Relaxed structures: GeGa2O4

In GeGa2O4, a fraction x of the Ga atoms was replaced by Al. Every composition used one cell of 14 atoms with 4 of these sites, and the atoms and the lattice relaxed.

GeGa2O4 (Ama2), relaxed in r2SCAN+rVV10:
{"group": "Ama2", "cell": {"a": 8.24, "b": 9.643, "c": 5.06}, "sites": [["Ga", "8c", 0.0504, 0.1677, 0.9991], ["Ge", "4b", 0.25, 0.0749, 0.4834], ["O", "4a", 0, 0, 0.1233], ["O", "4b", 0.25, 0.1909, 0.1772], ["O", "8c", 0.0783, 0.1935, 0.6414]]}

Ge2AlGa3O8 (P1), relaxed in PBEsol:
14
Lattice="8.2513 0.0029 0.0239 -0.0132 2.5094 -4.8183 0.0149 2.5392 4.8338" pbc="T T T"
Al 0.429 2.509 -3.188
Ga 3.679 2.515 -3.193
O 2.007 1.654 -2.954
O 7.626 1.808 -1.908
O 4.745 1.803 -1.842
Ge 6.201 2.586 -0.722
O 4.075 4.37 0.024
O 0.028 4.536 0.061
Ge 2.053 2.635 0.733
O 0.66 1.743 1.896
O 3.508 1.827 1.859
O 6.211 1.657 3.012
Ga 4.547 2.523 3.237
Ga 7.876 2.537 3.247

GeAlGaO4 (Cc), relaxed in PBEsol:
{"group": "Cc", "cell": {"a": 5.018, "b": 9.612, "c": 8.211, "beta": 90.07}, "sites": [["Al", "4a", 0.4958, 0.332, 0.9475], ["Ga", "4a", 0.499, 0.3323, 0.5497], ["Ge", "4a", 0.0145, 0.4234, 0.7497], ["O", "4a", 0.3298, 0.3088, 0.7545], ["O", "4a", 0.3439, 0.1943, 0.4225], ["O", "4a", 0.3606, 0.1993, 0.0745], ["O", "4a", 0.3916, 0.4957, 0.0016]]}

GeAlGaO4 (Cc), relaxed in r2SCAN+rVV10:
{"group": "Cc", "cell": {"a": 5.002, "b": 9.582, "c": 8.157, "beta": 90.03}, "sites": [["Al", "4a", 0.4957, 0.3322, 0.9475], ["Ga", "4a", 0.4991, 0.3314, 0.5499], ["Ge", "4a", 0.0112, 0.4228, 0.7493], ["O", "4a", 0.327, 0.31, 0.7548], ["O", "4a", 0.3431, 0.1949, 0.4209], ["O", "4a", 0.3606, 0.2005, 0.0759], ["O", "4a", 0.3985, 0.4961, 0.0015]]}

Ge2Al3GaO8 (P1), relaxed in PBEsol:
14
Lattice="8.1712 -0.0033 0.0103 -0.007 2.4778 -4.7762 0.005 2.5107 4.7934" pbc="T T T"
Al 0.424 2.475 -3.161
Al 3.627 2.454 -3.161
O 2.025 1.658 -2.939
O 7.551 1.709 -1.925
O 4.681 1.786 -1.889
Ge 6.145 2.522 -0.739
O 0.037 4.58 0.019
O 4.049 4.409 0.063
Ge 2.023 2.579 0.738
O 3.462 1.728 1.849
O 0.626 1.735 1.94
O 6.182 1.656 2.99
Ga 4.493 2.479 3.2
Al 7.775 2.483 3.2

GeAl2O4 (Ama2), relaxed in r2SCAN+rVV10:
{"group": "Ama2", "cell": {"a": 8.075, "b": 9.481, "c": 4.944}, "sites": [["Al", "8c", 0.0522, 0.1684, 0.0052], ["Ge", "4b", 0.25, 0.0782, 0.4934], ["O", "4a", 0, 0, 0.0848], ["O", "4b", 0.25, 0.1889, 0.1678], ["O", "8c", 0.0761, 0.2014, 0.6543]]}
